Relaxed surfaces of Tl2Si2Se5 (Cmcm)

Miller indices refer to the conventional cell with roughly a = 14.0 Å, b = 13.8 Å, c = 11.4 Å. A slab's termination, or an adsorbate's site, needn't be the most stable one. Unless it was free, the lattice is the bulk crystal's, which may come from another functional.

A (110) slab (40 Se, 16 Si and 16 Tl atoms), relaxed in r2SCAN:
72
Lattice="9.8229 0 0 0 11.5636 0 0 0 32.6766" pbc="T T F"
Tl 2.843 2.891 7.74
Tl 7.3 5.922 7.845
Tl 7.3 11.424 7.845
Se 0.528 8.673 8.001
Se 0.532 0.734 8.129
Se 0.532 5.047 8.129
Se 6.287 2.891 8.591
Se 3.731 6.761 8.678
Se 3.731 10.584 8.678
Si 1.465 6.849 9.038
Si 1.465 10.496 9.038
Se 6.766 8.673 9.342
Si 4.563 8.673 9.66
Tl 9.425 2.891 10.516
Si 5.715 2.891 10.724
Se 3.429 2.891 10.928
Se 0.982 6.779 11.289
Se 0.982 10.566 11.289
Se 6.628 0.982 11.63
Se 6.628 4.8 11.63
Se 4.23 8.673 11.929
Si 1.961 8.673 12.176
Tl 7.969 8.673 12.336
Si 2.99 2.891 13.19
Se 0.819 2.891 13.528
Si 6.089 1.061 13.867
Si 6.089 4.721 13.867
Se 3.817 0.989 14.189
Se 3.817 4.792 14.189
Se 1.476 8.673 14.333
Tl 0.2 0.001 14.781
Tl 0.2 5.781 14.781
Se 6.892 6.58 14.766
Se 6.892 10.765 14.766
Se 7.048 2.891 14.896
Tl 4.394 8.673 15.673
Tl 2.469 2.891 17.003
Se 9.638 8.673 17.781
Tl 6.664 -0.001 17.896
Se 9.795 0.798 17.911
Se 9.795 4.983 17.911
Tl 6.664 5.783 17.896
Se 5.387 2.891 18.344
Se 3.047 6.771 18.488
Se 3.047 10.574 18.488
Si 0.774 6.843 18.81
Si 0.774 10.502 18.81
Se 6.045 8.673 19.149
Si 3.873 8.673 19.486
Tl 8.717 2.891 20.341
Si 4.902 2.891 20.5
Se 2.634 2.891 20.748
Se 0.236 6.764 21.047
Se 0.236 10.581 21.047
Se 5.881 0.998 21.388
Se 5.881 4.784 21.388
Se 3.435 8.673 21.748
Si 1.149 8.673 21.952
Tl 7.261 8.673 22.16
Si 2.3 2.891 23.017
Se 0.097 2.891 23.335
Si 5.398 1.067 23.638
Si 5.398 4.715 23.638
Se 3.132 0.98 23.999
Se 3.132 4.802 23.999
Se 0.576 8.673 24.085
Se 6.331 6.516 24.547
Se 6.331 10.829 24.547
Se 6.335 2.891 24.676
Tl 9.387 0.14 24.831
Tl 9.387 5.642 24.831
Tl 4.021 8.673 24.937

A (221) slab (60 Se, 24 Si and 24 Tl atoms), relaxed in r2SCAN with the first 64 atoms held:
108
Lattice="9.8229 0 0 0.7398 25.1159 0 0 0 30.9582" pbc="T T F"
Si 3.685 21.369 11.446
Se 4.514 19.224 11.644
Se 6.119 8.699 11.71
Tl 0.922 18.077 11.805
Se 1.506 21.231 11.771
Se 0.734 10.801 12.123
Tl 7.421 11.551 12.388
Se 4.276 2.057 12.568
Se 1.047 4.074 12.671
Si 2 1.974 12.763
Si 6.786 22.786 12.783
Tl 7.986 1.903 12.93
Se 7.745 20.701 13.023
Se 4.514 22.719 13.124
Se 3.829 12.233 13.324
Se 0.598 14.251 13.426
Tl 9.44 7.933 13.519
Si 5.603 7.862 13.686
Si 1.558 12.166 13.666
Se 6.557 5.762 13.778
Se 3.327 7.779 13.881
Tl 0.922 23.401 14.06
Se 7.609 24.151 14.325
Tl 7.421 16.875 14.643
Se 1.484 1.137 14.739
Se 6.837 13.721 14.677
Se 3.829 15.728 14.805
Si 4.659 13.583 15.003
Se 0.734 17.588 14.998
Tl 3.215 19.882 14.956
Si 1.558 15.529 15.09
Se 6.557 9.257 15.258
Se 1.047 11.227 15.7
Si 6.046 4.955 15.868
Tl 4.389 0.602 16.002
Se 6.869 2.896 15.961
Si 2.945 6.901 15.956
Se 3.774 4.756 16.154
Se 6.119 19.347 16.219
Tl 0.182 3.609 16.315
Se 0.766 6.763 16.281
Se 0.734 21.449 16.633
Tl 7.421 22.199 16.898
Se 4.276 12.705 17.077
Se 1.047 14.722 17.18
Si 6.046 8.318 17.292
Si 2 12.622 17.273
Tl 7.986 12.551 17.44
Se 7.005 6.233 17.533
Se 3.774 8.251 17.634
Se 3.829 22.881 17.834
Se 10.421 24.899 17.935
Tl 9.44 18.581 18.028
Si 5.603 18.51 18.195
Si 1.558 22.814 18.176
Se 6.557 16.41 18.287
Se 3.327 18.427 18.39
Tl 10.005 8.933 18.57
Se 6.869 9.683 18.835
Tl 6.681 2.407 19.153
Se 1.484 11.785 19.249
Se 6.837 24.369 19.187
Se 3.089 1.26 19.314
Si 4.659 24.231 19.512
Se 7.114 23.171 7.273
Tl 7.104 1.117 7.454
Se 0.336 0.376 7.632
Se 3.628 1.601 8.814
Se 0.51 3.73 8.945
Tl 9.99 22.722 8.87
Si 1.345 1.587 9.158
Si 6.392 22.358 9.172
Se 7.303 20.228 9.278
Se 4.101 22.258 9.375
Tl 7.343 5.98 9.835
Se 6.754 2.97 10.117
Se 3.791 5.11 10.329
Si 4.548 2.918 10.445
Si 1.518 4.93 10.598
Se 0.557 6.947 10.559
Tl 2.904 8.935 10.696
Se 7.315 23.737 10.777
Se 0.937 0.634 11.224
Si 6.79 19.446 11.347
Se 7.648 17.383 11.487
Tl 5.278 15.39 11.885
Tl 2.325 5.094 19.073
Se 9.778 3.101 19.471
Si 0.814 1.038 19.611
Se 6.666 19.85 19.734
Se 1.028 21.863 20.182
Tl 4.699 11.549 20.262
Se 7.047 13.537 20.399
Si 6.086 15.554 20.36
Si 3.056 17.566 20.513
Se 3.813 15.374 20.629
Se 0.85 17.514 20.841
Tl 10.084 14.504 21.123
Se 4.243 23.341 21.583
Se 0.301 0.256 21.68
Si 6.258 18.897 21.8
Si 1.951 23.242 21.786
Se 7.093 16.754 22.013
Se 3.975 18.883 22.145
Tl 8.176 22.878 22.088
Se 7.267 20.108 23.327
Tl 10.322 19.367 23.504
Se 1.229 22.429 23.685
